Relaxed structures: Fm-3m Cu(111) on Fm-3m SrS(100)

10 cells of Cu(111) on 3 of SrS(100), with [1-21] along [011]; the film is strained by +1.3% and −2.5% in the plane and +0.4% along its normal. The learned potential PET-MAD placed the film on the substrate, for up to three pairs of terminations. DFT then relaxed up to 6 Å on each side of the interface, with the rest of the substrate held and the rest of the film rigid, and the same atoms of each slab alone.

The interface (Cu60S18Sr18), relaxed in r2SCAN+rVV10:
96
Lattice="4.2603 0 0 0 12.7808 0 0 0 40.96" pbc="T T F"
S 0.004 0.003 6.512
S 0.004 4.264 6.512
S 0.004 8.524 6.512
Sr 2.134 2.133 6.558
Sr 2.134 6.393 6.558
Sr 2.134 10.653 6.558
Sr 0.005 0.004 9.499
S 2.133 2.134 9.515
Sr 0.005 4.264 9.499
S 2.133 6.395 9.515
Sr 0.005 8.524 9.499
S 2.133 10.655 9.515
S 0 0 12.522
Sr 2.13 2.13 12.522
S 0 4.26 12.522
Sr 2.13 6.39 12.522
S 0 8.521 12.522
Sr 2.13 10.651 12.522
Sr 0 0 15.534
S 2.13 2.13 15.534
Sr 0 4.26 15.534
S 2.13 6.39 15.534
Sr 0 8.521 15.534
S 2.13 10.651 15.534
Sr 2.117 2.124 18.543
S 4.247 4.249 18.535
Sr 2.118 6.386 18.526
S 4.247 8.524 18.535
Sr 2.117 10.648 18.544
S 4.247 12.776 18.527
Sr 4.239 4.258 21.525
S 2.106 6.383 21.482
Sr 4.239 8.506 21.524
Sr 4.234 12.774 21.5
S 2.103 2.1 21.573
S 2.103 10.665 21.584
Cu 2.08 6.406 23.885
Cu 2.073 1.329 23.959
Cu 2.074 11.487 23.976
Cu 4.206 2.574 24.34
Cu 2.091 3.866 24.263
Cu 2.091 8.949 24.253
Cu 4.207 10.239 24.336
Cu 4.179 0.019 24.404
Cu 4.207 5.144 24.401
Cu 4.205 7.67 24.403
Cu 1.548 0.017 26.174
Cu 1.508 2.545 26.274
Cu 1.52 5.156 26.275
Cu 1.522 7.658 26.27
Cu 1.507 10.265 26.273
Cu 3.612 11.506 26.349
Cu 3.613 1.306 26.352
Cu 3.613 3.839 26.361
Cu 3.609 6.406 26.378
Cu 3.613 8.975 26.359
Cu 0.876 1.279 28.334
Cu 0.877 3.847 28.343
Cu 0.877 8.964 28.342
Cu 0.876 11.532 28.333
Cu 2.993 0.015 28.371
Cu 2.996 2.568 28.391
Cu 2.997 5.122 28.39
Cu 0.876 6.407 28.358
Cu 2.997 7.691 28.389
Cu 2.996 10.245 28.39
Cu 0.201 0.015 30.431
Cu 2.332 1.294 30.431
Cu 0.201 2.572 30.431
Cu 2.332 3.85 30.431
Cu 0.201 5.128 30.431
Cu 2.332 6.406 30.431
Cu 0.201 7.684 30.431
Cu 2.332 8.962 30.431
Cu 0.201 10.24 30.431
Cu 2.332 11.518 30.431
Cu 1.646 0.011 32.47
Cu 3.776 1.289 32.47
Cu 1.646 2.567 32.47
Cu 3.776 3.845 32.47
Cu 1.646 5.123 32.47
Cu 3.776 6.401 32.47
Cu 1.646 7.679 32.47
Cu 3.776 8.957 32.47
Cu 1.646 10.235 32.47
Cu 3.776 11.513 32.47
Cu 3.096 0.011 34.505
Cu 0.966 1.289 34.505
Cu 3.096 2.567 34.505
Cu 0.966 3.845 34.505
Cu 3.096 5.123 34.505
Cu 0.966 6.401 34.505
Cu 3.096 7.679 34.505
Cu 0.966 8.957 34.505
Cu 3.096 10.235 34.505
Cu 0.966 11.513 34.505

The strained slab of Fm-3m Cu(111) alone (Cu60), relaxed in r2SCAN+rVV10:
60
Lattice="4.2603 0 0 0 12.7808 0 0 0 24" pbc="T T F"
Cu 0.012 0.016 6.867
Cu 2.142 1.294 6.867
Cu 0.012 2.572 6.867
Cu 2.142 3.85 6.867
Cu 0.012 5.128 6.867
Cu 2.142 6.406 6.867
Cu 0.012 7.684 6.867
Cu 2.142 8.962 6.867
Cu 0.012 10.241 6.867
Cu 2.142 11.519 6.867
Cu 1.49 0.016 8.91
Cu 3.62 1.294 8.909
Cu 1.49 2.572 8.91
Cu 3.62 3.85 8.909
Cu 1.49 5.128 8.91
Cu 3.62 6.406 8.909
Cu 1.49 7.684 8.91
Cu 3.62 8.962 8.909
Cu 1.49 10.24 8.91
Cu 3.62 11.519 8.909
Cu 2.982 0.016 10.961
Cu 0.852 1.294 10.962
Cu 2.982 2.572 10.961
Cu 0.852 3.85 10.962
Cu 2.982 5.128 10.961
Cu 0.852 6.406 10.961
Cu 2.982 7.684 10.961
Cu 0.852 8.962 10.962
Cu 2.982 10.24 10.961
Cu 0.852 11.518 10.962
Cu 0.182 0.016 13.023
Cu 2.312 1.294 13.023
Cu 0.182 2.572 13.023
Cu 2.312 3.85 13.023
Cu 0.182 5.128 13.023
Cu 2.312 6.406 13.023
Cu 0.182 7.684 13.023
Cu 2.312 8.962 13.023
Cu 0.182 10.24 13.023
Cu 2.312 11.519 13.023
Cu 1.627 0.011 15.062
Cu 3.757 1.289 15.062
Cu 1.627 2.567 15.062
Cu 3.757 3.845 15.062
Cu 1.627 5.123 15.062
Cu 3.757 6.401 15.062
Cu 1.627 7.679 15.062
Cu 3.757 8.957 15.062
Cu 1.627 10.235 15.062
Cu 3.757 11.514 15.062
Cu 3.077 0.011 17.097
Cu 0.947 1.289 17.097
Cu 3.077 2.567 17.097
Cu 0.947 3.845 17.097
Cu 3.077 5.123 17.097
Cu 0.947 6.401 17.097
Cu 3.077 7.679 17.097
Cu 0.947 8.957 17.097
Cu 3.077 10.236 17.097
Cu 0.947 11.514 17.097
